Relaxed surfaces of SiZrSe (P4/nmm)

Miller indices refer to the conventional cell with roughly a = 3.6 Å, c = 8.4 Å. A slab's termination, or an adsorbate's site, needn't be the most stable one. Unless it was free, the lattice is the bulk crystal's, which may come from another functional.

A (111) slab (10 Se, 10 Si and 10 Zr atoms), relaxed in r2SCAN:
30
Lattice="5.0965 0 0 2.5483 9.0477 0 0 0 26.0104" pbc="T T F"
Se 2.548 2.563 7.506
Zr 5.097 1.76 7.802
Si 3.832 8.385 8.174
Si 6.361 8.385 8.173
Se 5.097 4.966 8.277
Zr 2.548 5.928 8.751
Zr 2.548 1.064 10.002
Se 5.097 2.101 10.35
Si 3.815 7.65 10.545
Si 6.378 7.65 10.545
Se 2.548 4.184 10.801
Zr 5.097 5.173 11.109
Zr 5.097 0.287 12.452
Se 2.548 1.299 12.712
Si 3.827 6.895 13.005
Si 6.366 6.895 13.005
Se 5.097 3.443 13.299
Zr 2.548 4.455 13.558
Zr 5.097 8.616 14.902
Se 5.097 0.557 15.209
Si 3.815 6.139 15.465
Si 6.378 6.139 15.465
Se 2.548 2.64 15.66
Zr 5.096 3.677 16.008
Zr 2.548 7.861 17.26
Se 5.096 8.823 17.733
Si 3.832 5.404 17.837
Si 6.361 5.404 17.837
Zr 2.548 2.982 18.209
Se 5.096 2.179 18.505

A (113) slab (12 Se, 12 Si and 12 Zr atoms), relaxed in r2SCAN:
36
Lattice="5.0965 0 0 2.5483 11.5677 0 0 0 26.8949" pbc="T T F"
Se 5.096 3.471 7.552
Zr 2.548 4.174 8.347
Si 3.83 6.592 8.811
Si 6.363 6.591 8.811
Se 2.548 1.682 9.352
Zr 2.548 8.906 9.418
Se 5.097 9.68 9.444
Zr 5.096 2.504 10.085
Si 1.289 4.945 10.672
Si 3.807 4.945 10.672
Se 2.548 11.52 11.135
Zr 5.097 7.387 11.214
Zr 2.548 0.733 11.931
Se 2.548 8.151 11.887
Si 1.273 3.184 12.532
Si 3.824 3.184 12.532
Zr 2.548 5.637 13.109
Se 5.096 9.782 13.072
Se 5.097 6.396 13.823
Zr 2.548 10.541 13.786
Si 1.276 1.426 14.363
Si 3.821 1.426 14.363
Zr 5.097 3.877 14.964
Se 2.548 8.027 15.007
Zr 5.096 8.791 15.681
Se 2.548 4.658 15.76
Si 3.808 11.233 16.223
Si 6.386 11.233 16.223
Zr 2.548 2.106 16.81
Se 5.097 2.928 17.543
Se 5.096 6.498 17.451
Zr 2.548 7.272 17.476
Si 3.83 9.587 18.084
Si 6.363 9.586 18.084
Zr 5.097 0.436 18.548
Se 2.548 1.139 19.343

A (101) slab (10 Se, 10 Si and 10 Zr atoms), relaxed in r2SCAN:
30
Lattice="3.6038 0 0 0 9.3998 0 0 0 30.8436" pbc="T T F"
Se 2.703 2.002 7.436
Si 2.703 7.535 7.919
Zr 0.901 0.41 8.675
Zr 2.703 4.961 8.85
Si 0.901 7.018 9.505
Se 0.901 3.32 10.032
Se 2.703 0.541 10.771
Si 2.703 6.287 11.27
Zr 2.703 3.608 12.107
Zr 0.901 8.297 12.075
Si 0.901 5.616 12.909
Se 0.901 1.936 13.351
Se 2.703 8.57 14.148
Si 2.703 4.904 14.603
Zr 2.703 2.215 15.429
Zr 0.901 6.913 15.415
Si 0.901 4.224 16.241
Se 0.901 0.558 16.696
Se 2.703 7.192 17.492
Si 2.703 3.512 17.934
Zr 0.901 5.52 18.737
Zr 2.703 0.83 18.768
Si 0.901 2.841 19.574
Se 0.901 8.587 20.073
Se 2.703 5.808 20.811
Si 2.703 2.11 21.338
Zr 0.901 4.167 21.993
Zr 2.703 8.717 22.168
Si 0.901 1.593 22.925
Se 0.901 7.126 23.408

A (212) slab (14 Se, 14 Si and 14 Zr atoms), relaxed in r2SCAN:
42
Lattice="8.0583 0 0 1.6117 9.2606 0 0 0 25.6068" pbc="T T F"
Se 8.528 7.517 7.397
Si 7.793 1.898 7.956
Zr 2.669 8.663 8.192
Zr 8.579 4.407 8.722
Se 5.223 8.21 8.744
Si 2.011 2.077 8.767
Se 2.917 5.615 8.937
Zr 6.032 0.042 9.376
Si 4.401 2.37 9.416
Si 6.848 2.653 10.103
Zr 5.19 4.942 10.204
Se 7.618 6.215 10.467
Se 1.957 8.575 10.646
Si 1.203 2.924 10.934
Zr 2.834 0.562 10.96
Zr 2.019 5.562 11.619
Si 3.632 3.188 11.672
Se 4.44 6.834 12.019
Se 6.873 9.186 12.013
Si 6.025 3.49 12.43
Zr 7.64 1.213 12.484
Zr 6.865 6.08 13.123
Si 8.48 3.803 13.177
Se 2.007 0.459 13.588
Se 9.243 7.367 13.594
Si 2.815 4.104 13.935
Zr 4.428 1.731 13.988
Zr 3.613 6.73 14.647
Si 5.244 4.369 14.673
Se 6.101 7.978 14.961
Se 6.887 1.077 15.139
Zr 1.257 2.35 15.402
Si 7.657 4.64 15.504
Si 2.046 4.923 16.191
Zr 8.473 7.251 16.231
Se 3.53 1.678 16.67
Si 4.435 5.216 16.839
Zr 5.926 2.886 16.884
Se 2.835 8.343 16.863
Zr 5.389 7.89 17.415
Si 6.712 5.395 17.65
Se 7.589 9.036 18.209

A (112) slab (10 Se, 10 Si and 10 Zr atoms), relaxed in r2SCAN:
30
Lattice="5.0965 0 0 0 10.0669 0 0 0 24.8446" pbc="T T F"
Se 0 4.342 7.438
Zr 2.548 5.124 8.114
Se 0 0.702 8.242
Si 1.254 7.581 8.156
Si 3.842 7.581 8.156
Zr 2.548 9.961 8.313
Se 2.548 2.823 9.541
Zr 0 3.742 10.127
Si 1.283 6.281 10.275
Si 3.814 6.281 10.275
Zr 0 8.8 10.36
Se 2.548 9.696 10.879
Se 0 1.487 11.751
Zr 2.548 2.384 12.311
Si 1.268 4.906 12.422
Si 3.829 4.906 12.422
Zr 2.548 7.429 12.534
Se 0 8.326 13.093
Se 2.548 0.117 13.966
Zr 0 1.013 14.484
Si 1.283 3.532 14.57
Si 3.814 3.532 14.57
Zr 0 6.071 14.717
Se 2.548 6.99 15.304
Zr 2.548 9.919 16.532
Se 0 9.111 16.603
Si 1.254 2.232 16.689
Si 3.842 2.232 16.689
Zr 2.548 4.689 16.731
Se 0 5.471 17.406
